Relaxed point defects in Gd2PdAl3 (P21/m)

Each is one defect in a periodic cell, named by the atoms that it adds and removes. Nearby atoms may have rearranged, and its site needn't be the most stable one. Unless it was free, the lattice is the bulk crystal's, which may come from another functional.

One Pd vacancy (Al48Gd32Pd15, net moment 0.4 μB), relaxed in r2SCAN:
95
Lattice="7.1968 -8.9624 0.1148 14.3935 0 0.2297 14.6449 -17.9248 15.8958" pbc="T T T"
Al 8.553 -7.842 0.832
Al 5.732 -3.347 0.795
Al 12.948 -7.842 0.918
Al 8.624 -3.365 0.887
Al 12.929 -3.374 0.91
Al 15.823 -7.842 1.022
Al 20.14 -7.842 1.021
Al 15.82 -3.357 1.002
Gd 10.735 -10.014 1.813
Gd 10.735 -5.67 1.813
Gd 17.955 -10.081 1.873
Gd 17.955 -5.603 1.873
Gd 7.131 -5.562 2.436
Gd 14.381 -10.096 2.586
Gd 14.381 -5.589 2.586
Gd 21.524 -10.122 2.666
Al 12.072 -12.314 3.537
Pd 16.558 -12.323 3.505
Pd 16.588 -7.842 3.532
Pd 23.754 -12.323 3.62
Al 12.267 -7.842 3.559
Al 19.309 -7.842 3.636
Al 19.268 -12.332 3.651
Pd 5.158 -5.604 4.646
Al 9.63 -10.143 4.684
Al 9.63 -5.541 4.684
Pd 12.295 -10.067 4.759
Al 16.844 -10.095 4.756
Pd 12.295 -5.618 4.759
Al 16.844 -5.59 4.756
Pd 19.552 -10.08 4.876
Gd 7.392 -7.842 5.556
Gd 14.547 -12.323 5.706
Gd 14.592 -7.842 5.734
Gd 21.743 -12.323 5.821
Gd 10.967 -12.347 6.442
Gd 10.963 -7.842 6.398
Gd 18.165 -7.842 6.523
Gd 18.164 -12.3 6.557
Al 13.107 -14.58 7.267
Al 8.755 -10.081 7.269
Al 13.095 -10.085 7.259
Al 15.952 -14.565 7.384
Al 20.292 -14.562 7.374
Al 15.958 -10.091 7.384
Al 20.304 -10.067 7.382
Al 23.154 -14.555 7.499
Al 13.126 -12.326 8.737
Al 15.979 -16.805 8.846
Al 20.31 -16.805 8.849
Al 15.978 -12.324 8.859
Al 20.323 -12.32 8.852
Al 23.177 -16.805 8.96
Al 27.51 -16.805 8.967
Al 23.174 -12.323 8.974
Gd 18.113 -19.044 9.692
Gd 18.113 -14.565 9.692
Gd 25.313 -19.044 9.821
Gd 25.313 -14.565 9.821
Gd 14.514 -14.562 10.421
Gd 21.709 -19.042 10.528
Gd 21.709 -14.567 10.528
Gd 28.908 -19.047 10.65
Pd 16.698 -16.805 11.357
Al 19.418 -21.277 11.478
Pd 23.903 -21.285 11.48
Al 19.4 -16.805 11.484
Pd 23.889 -16.805 11.474
Al 26.615 -21.294 11.593
Pd 31.1 -21.286 11.595
Al 26.606 -16.805 11.593
Al 16.951 -19.042 12.581
Pd 12.453 -14.56 12.591
Al 16.951 -14.567 12.581
Pd 19.656 -19.039 12.712
Al 24.132 -19.043 12.704
Pd 19.656 -14.57 12.712
Al 24.132 -14.566 12.704
Pd 26.847 -19.049 12.82
Gd 14.635 -16.805 13.518
Gd 21.841 -21.275 13.662
Gd 21.832 -16.805 13.659
Gd 29.038 -21.297 13.777
Gd 18.242 -21.279 14.361
Gd 18.23 -16.805 14.389
Gd 25.439 -21.292 14.475
Gd 25.436 -16.805 14.473
Al 20.378 -23.524 15.216
Al 16.046 -19.044 15.201
Al 20.36 -19.042 15.233
Al 23.242 -23.527 15.316
Al 27.556 -23.53 15.348
Al 23.243 -19.04 15.332
Al 27.575 -19.048 15.331
Al 30.44 -23.531 15.446
